Relaxed point defects in Ag2GeCdSe4 (I-4)

Each is one defect in a periodic cell, named by the atoms that it adds and removes. Nearby atoms may have rearranged, and its site needn't be the most stable one. Unless it was free, the lattice is the bulk crystal's, which may come from another functional.

Ge in place of one Ag atom (Ag11Cd6Ge7Se24, charge +2, atomic moments summing to 0.7 μB), relaxed in r2SCAN:
48
Lattice="3.0308 -9.0923 -5.7665 3.0308 9.0923 -5.7665 9.0923 -3.0308 5.7665" pbc="T T T"
Ag 6.054 0.004 -11.493
Ge 6.056 3.024 -8.654
Ag 6.043 -3.052 -8.632
Cd 9.175 -0.077 -8.559
Se 4.692 1.413 -7.164
Se 4.64 -4.654 -7.106
Se 7.443 -1.434 -7.103
Ge 6.068 -5.994 -5.784
Ag 9.125 -3.065 -5.756
Ge 12.133 -0.084 -5.805
Ag 3.072 -2.991 -5.736
Ge 6.141 0.003 -5.744
Ge 5.967 6.063 -5.724
Se 4.658 -7.442 -4.353
Se 7.476 -4.691 -4.396
Se 13.542 -4.711 -4.424
Se 10.695 -1.35 -4.416
Se 4.641 -1.286 -4.424
Se 7.474 1.436 -4.416
Se 4.618 4.641 -4.401
Cd 12.072 -3.08 -2.982
Cd 6.087 -2.972 -2.977
Ag 9.142 -6.051 -2.887
Ag 2.992 0.048 -2.869
Ag 9.036 0.011 -2.875
Cd 6.033 3.021 -2.821
Cd 12.077 3.084 -2.833
Se 10.508 -10.531 -1.374
Se 4.376 -4.435 -1.403
Se 7.693 -1.644 -1.36
Se 10.461 1.613 -1.37
Se 7.726 4.432 -1.359
Se 7.779 -7.678 -1.334
Se 10.509 -4.445 -1.343
Se 1.643 -1.6 -1.339
Se 4.367 1.61 -1.29
Ag 6.066 -6.064 -0.034
Ge 9.096 -3.042 -0.035
Ag 6.081 -0.01 0.015
Ag 12.101 -0.005 -0.035
Ge 9.092 3.018 -0.016
Se 7.687 -4.43 1.303
Se 4.436 -1.69 1.319
Se 10.5 -1.658 1.31
Se 7.686 1.651 1.329
Se 10.53 -7.723 1.37
Cd 9.098 -0.003 2.829
Ag 6.077 -3.059 2.863

Ge in place of one Cd atom (Ag12Cd5Ge7Se24, charge +2), relaxed in r2SCAN:
48
Lattice="3.0308 -9.0923 -5.7665 3.0308 9.0923 -5.7665 9.0923 -3.0308 5.7665" pbc="T T T"
Ag 6.04 -2.961 -8.634
Se 4.66 -4.636 -7.168
Se 7.429 -1.314 -7.091
Se 4.67 1.448 -7.146
Ge 6.079 -5.949 -5.811
Ag 9.09 -3.04 -5.838
Ag 15.138 -3.024 -5.771
Ge 5.948 0.007 -5.772
Ge 12.092 -0.015 -5.775
Ag 3.083 3.021 -5.678
Ag 9.11 3.028 -5.689
Se 4.73 -7.439 -4.541
Se 13.473 -4.68 -4.475
Se 10.656 -1.398 -4.456
Se 7.517 -4.667 -4.44
Se 4.635 -1.402 -4.398
Se 7.359 1.485 -4.289
Se 4.778 4.603 -4.242
Ag 3.079 -6.104 -2.963
Cd 6.072 -9.043 -2.9
Cd 6.101 -3.037 -2.877
Cd 12.075 -3.021 -2.887
Ag 9.121 0.024 -2.88
Ge 6.068 3.014 -2.885
Ag 9.039 6.058 -2.891
Ag 9.081 -6.06 -2.839
Ag 2.992 -0.058 -2.835
Se 4.521 1.723 -1.507
Se 7.616 4.303 -1.489
Se 10.418 -10.526 -1.352
Se 4.446 -4.496 -1.363
Se 7.741 -1.629 -1.356
Se 7.679 -7.666 -1.317
Se 10.473 -4.438 -1.332
Se 1.663 -1.698 -1.266
Se 10.547 1.589 -1.329
Ag 6.083 0.012 -0.058
Ag 12.104 -6.081 0.006
Ge 3.153 -3.055 -0.007
Ge 9.101 -3.035 0.012
Ge 9.104 2.911 0
Se 10.493 -7.758 1.339
Se 4.468 -1.605 1.332
Se 7.699 -4.396 1.384
Se 10.508 -1.669 1.382
Se 7.647 1.64 1.36
Cd 9.134 -6.064 2.851
Cd 9.052 -0.051 2.881

Ag in place of one Cd atom (Ag25Cd11Ge12Se48, charge -1), relaxed in r2SCAN:
96
Lattice="-9.0923 -9.0923 -5.7665 9.0923 -9.0923 -5.7665 6.0616 -6.0616 11.533" pbc="T T T"
Se 1.625 -16.531 -10.18
Ag 0.001 -15.145 -8.634
Se -1.363 -16.793 -7.11
Se 1.371 -13.51 -7.106
Ge 0.047 -18.18 -5.755
Ag -2.993 -15.122 -5.762
Ge -6.063 -12.119 -5.77
Ge -0.045 -12.128 -5.752
Ge 6.053 -12.13 -5.759
Ag -3.038 -9.105 -5.771
Ag 3.018 -9.093 -5.753
Ag 9.08 -9.09 -5.765
Ag 2.998 -15.181 -5.748
Se 4.665 -19.564 -4.414
Se 1.378 -16.798 -4.406
Se -1.365 -13.524 -4.405
Se 4.643 -13.5 -4.418
Se -4.665 -10.751 -4.411
Se 1.398 -10.748 -4.425
Se 7.452 -10.745 -4.416
Se -1.407 -7.446 -4.418
Se 4.662 -7.444 -4.418
Ag 3.016 -18.172 -2.91
Ag 0.005 -15.172 -2.874
Cd 6.033 -15.159 -2.875
Ag -2.993 -12.149 -2.91
Ag 3.001 -12.143 -2.854
Ag 9.081 -12.134 -2.891
Cd -6.069 -9.1 -2.874
Cd 0 -9.112 -2.889
Cd 6.071 -9.079 -2.865
Ag -3.033 -6.058 -2.885
Ag 3.03 -6.065 -2.888
Se 1.636 -13.781 -1.358
Se 4.403 -10.488 -1.356
Se 10.472 -10.526 -1.365
Se 1.645 -7.693 -1.352
Se 4.405 -4.428 -1.355
Se 1.65 -19.798 -1.338
Se 4.402 -16.557 -1.336
Se -4.405 -13.752 -1.338
Se 7.706 -13.759 -1.35
Se -1.648 -10.508 -1.34
Se -4.406 -7.694 -1.347
Se -1.652 -4.433 -1.344
Ge 3.024 -21.206 0.003
Ag 6.046 -18.183 0.003
Ge 9.095 -15.151 -0.001
Ge 3.026 -15.107 -0.01
Ag 0.019 -12.168 -0.008
Ag 6.069 -12.107 0.004
Ge -3.025 -9.099 0
Ge 3.035 -9.086 0.002
Ag 0 -6.064 0.01
Se 1.642 -16.523 1.338
Se 7.695 -16.532 1.343
Se -1.646 -13.795 1.348
Se 1.628 -10.465 1.346
Se 7.691 -10.461 1.339
Se 4.446 -7.709 1.336
Se 1.634 -4.413 1.347
Se 4.426 -19.84 1.361
Se 4.459 -13.765 1.361
Se 10.479 -13.769 1.359
Se -1.637 -7.711 1.359
Cd 3.026 -18.16 2.88
Cd 9.072 -18.183 2.899
Ag 0.009 -15.153 2.87
Ag 12.103 -15.151 2.899
Ag 6.08 -15.145 2.882
Cd -3.027 -12.14 2.874
Cd 3.033 -12.128 2.871
Cd 9.082 -12.093 2.884
Ag -0.001 -9.096 2.887
Ag 6.064 -9.077 2.901
Cd 3.054 -6.058 2.887
Se -1.382 -16.775 4.416
Se 4.685 -16.76 4.397
Se 10.734 -16.784 4.43
Se 1.376 -13.521 4.42
Se 7.448 -13.513 4.424
Se 13.492 -13.519 4.421
Se -1.389 -10.723 4.424
Se 4.675 -10.726 4.419
Se 1.383 -7.46 4.416
Se 7.441 -7.445 4.404
Ge -0.004 -12.123 5.771
Ge 6.055 -12.123 5.769
Ag 3.03 -9.093 5.779
Ag 9.057 -9.057 5.753
Ge 6.062 -6.109 5.756
Ag 3.036 -3.044 5.764
Se 1.389 -10.739 7.122
Se 7.457 -10.748 7.118
Se 4.63 -7.439 7.142
Cd 6.054 -9.087 8.646
